Relaxed structures from a DFT study of gaseous SnCl4(PH3); name: tetrachloro(phosphine)tin

They can include metastable forms and fragments. An ion may have rearranged or come apart. Learned potentials proposed many of the starting structures.

The neutral form of SnCl4(PH3) (4 Cl, 3 H, 1 P and 1 Sn atoms, singlet), relaxed in ωB97X-D3(BJ):
9
pbc="F F F"
Sn -1.172 -0.589 -0.042
Cl 0.112 -2.287 -0.945
Cl -1.629 1.239 -1.382
Cl -3.238 -1.618 -0.105
Cl -1.022 -0.229 2.237
P 1.299 0.651 0.044
H 1.36 1.955 0.566
H 2.312 0.036 0.799
H 1.978 0.841 -1.172

The cation of SnCl4(PH3) (4 Cl, 3 H, 1 P and 1 Sn atoms, charge +1, doublet), relaxed in ωB97X-D3(BJ):
9
pbc="F F F"
Sn -1.885 -0.459 -0.101
Cl 0.016 -0.745 -1.481
Cl -3.301 0.879 -1.215
Cl -2.633 -2.512 0.409
Cl -0.915 0.588 1.686
P 1.82 0.546 0.025
H 2.041 1.745 0.723
H 2.051 -0.502 0.92
H 2.806 0.46 -0.965

The anion of SnCl4(PH3) (4 Cl, 3 H, 1 P and 1 Sn atoms, charge -1, doublet), relaxed in ωB97X-D3(BJ):
9
pbc="F F F"
Sn -1.418 -0.61 -0.358
Cl -0.026 -2.678 -0.633
Cl -2.062 1.711 -1.028
Cl -3.591 -1.583 -0.024
Cl -0.878 -0.155 1.933
P 1.524 0.658 -0.209
H 1.557 1.817 0.597
H 2.225 -0.166 0.697
H 2.669 1.007 -0.975

The neutral form of SnCl3(PH3) (3 Cl, 3 H, 1 P and 1 Sn atoms, doublet), relaxed in ωB97X-D3(BJ):
8
pbc="F F F"
Sn 0.443 1.13 -1.161
Cl 2.585 0.071 -0.918
Cl -1.256 0.001 -2.429
Cl -0.251 2.68 0.534
P -0.255 -0.652 0.67
H -0.104 -2.001 0.315
H 0.429 -0.606 1.893
H -1.592 -0.623 1.095

The cation of SnCl3(PH3) (3 Cl, 3 H, 1 P and 1 Sn atoms, charge +1, singlet), relaxed in ωB97X-D3(BJ):
8
pbc="F F F"
Sn 0.352 0.879 -0.894
Cl 2.535 0.421 -1.205
Cl -1 0.374 -2.623
Cl -0.089 2.828 0.144
P -0.338 -0.849 0.863
H -0.165 -2.169 0.43
H 0.391 -0.74 2.054
H -1.685 -0.744 1.232

The anion of SnCl3(PH3) (3 Cl, 3 H, 1 P and 1 Sn atoms, charge -1, singlet), relaxed in ωB97X-D3(BJ):
8
pbc="F F F"
Sn 0.626 2.036 -1.629
Cl 2.391 0.553 -0.794
Cl -0.947 0.246 -2.204
Cl -0.358 2.529 0.562
P -0.809 -1.698 0.799
H -0.274 -1.857 2.107
H 0.449 -1.487 0.196
H -1.079 -0.323 0.963
